Relaxed structures: Fm-3m LiBr(110) on P-4m2 Ga2AsP(100) [zincblende (110)]

1 cell of LiBr(110) on 1 of Ga2AsP(100), with [1-10] along [010]; the film is strained by +2.2% and +1.7% in the plane and −0.9% along its normal. The learned potential PET-MAD placed the film on the substrate, for up to three pairs of terminations. DFT then relaxed up to 6 Å on each side of the interface, with the rest of the substrate held and the rest of the film rigid, and the same atoms of each slab alone.

The interface (6 As, 10 Br, 12 Ga, 10 Li and 6 P atoms), relaxed in r2SCAN+rVV10:
44
Lattice="3.9122 0 0 0 5.5611 0 0 0 56" pbc="T T F"
As 0 0.17 7.52
Ga 1.956 4.547 8.255
Ga 0.007 1.435 9.642
P 1.962 2.784 9.789
As 0.004 0.038 11.681
Ga 1.96 4.15 11.739
Ga 0 1.439 13.667
P 1.956 2.781 13.667
As 0 0 15.623
Ga 1.956 4.122 15.623
Ga 0 1.439 17.579
P 1.956 2.781 17.579
As 0 0 19.535
Ga 1.956 4.122 19.535
Ga 0 1.439 21.491
P 1.956 2.781 21.491
As 0 0 23.447
Ga 1.956 4.122 23.447
Ga 0.003 1.443 25.4
P 1.959 2.786 25.403
As 0.004 5.534 27.345
Ga 1.96 4.099 27.39
Ga 0.013 1.614 29.095
P 1.969 2.902 29.403
Br 0.079 0.428 31.43
Li 0.2 3.425 31.446
Li 2.068 0.552 33.279
Br 2.096 3.273 33.306
Br 0.134 0.497 35.184
Li 0.142 3.284 35.212
Li 2.093 0.498 37.099
Br 2.093 3.279 37.099
Br 0.137 0.498 39.006
Li 0.137 3.279 39.006
Li 2.093 0.498 40.912
Br 2.093 3.279 40.912
Br 0.137 0.498 42.819
Li 0.137 3.279 42.819
Li 2.094 0.504 44.622
Br 2.092 3.276 44.703
Br 0.141 0.5 46.582
Li 0.15 3.287 46.804
Li 2.097 0.503 48.17
Br 2.103 3.274 48.535

The strained slab of Fm-3m LiBr(110) alone (10 Br and 10 Li atoms), relaxed in r2SCAN+rVV10:
20
Lattice="3.9122 0 0 0 5.5611 0 0 0 30.24" pbc="T T F"
Br 0.145 0.482 6.545
Li 0.136 3.486 6.921
Li 2.104 0.532 8.28
Br 2.097 3.267 8.494
Br 0.133 0.494 10.366
Li 0.14 3.29 10.447
Li 2.094 0.501 12.258
Br 2.094 3.281 12.258
Br 0.138 0.501 14.165
Li 0.138 3.281 14.165
Li 2.094 0.501 16.072
Br 2.094 3.281 16.072
Br 0.138 0.501 17.979
Li 0.138 3.281 17.979
Li 2.095 0.506 19.782
Br 2.093 3.279 19.863
Br 0.142 0.502 21.742
Li 0.151 3.289 21.964
Li 2.098 0.506 23.33
Br 2.104 3.276 23.695

The interface (6 As, 10 Br, 12 Ga, 10 Li and 6 P atoms), relaxed in r2SCAN+rVV10:
44
Lattice="3.9122 0 0 0 5.5611 0 0 0 56" pbc="T T F"
P 1.956 2.947 7.564
Ga 3.911 1.808 8.105
Ga 1.962 4.116 9.632
As 0.005 5.553 9.676
Ga 0.002 1.444 11.646
P 1.958 2.796 11.633
As 0 0 13.594
Ga 1.956 4.122 13.594
Ga 0 1.439 15.55
P 1.956 2.781 15.55
As 0 0 17.506
Ga 1.956 4.122 17.506
Ga 0 1.439 19.462
P 1.956 2.781 19.462
As 0 0 21.418
Ga 1.956 4.122 21.418
Ga 0 1.439 23.374
P 1.956 2.781 23.374
Ga 1.956 4.138 25.309
As 3.912 0.018 25.352
P 1.955 2.762 27.244
Ga 3.911 1.424 27.358
Ga 1.954 4.342 28.954
As 3.91 0.139 29.415
Br 1.952 3.113 31.33
Li 1.951 0.522 31.474
Li 3.907 3.227 33.196
Br 3.906 0.395 33.284
Br 1.949 3.18 35.127
Li 1.949 0.408 35.188
Br 3.904 0.401 37.055
Li 3.904 3.182 37.055
Li 1.948 0.401 38.962
Br 1.948 3.182 38.962
Br 3.904 0.401 40.869
Li 3.904 3.182 40.869
Li 1.948 0.401 42.776
Br 1.948 3.182 42.776
Li 3.905 3.187 44.578
Br 3.903 0.398 44.66
Br 1.952 3.183 46.539
Li 1.96 0.409 46.76
Li 3.908 3.187 48.127
Br 0.002 0.396 48.491
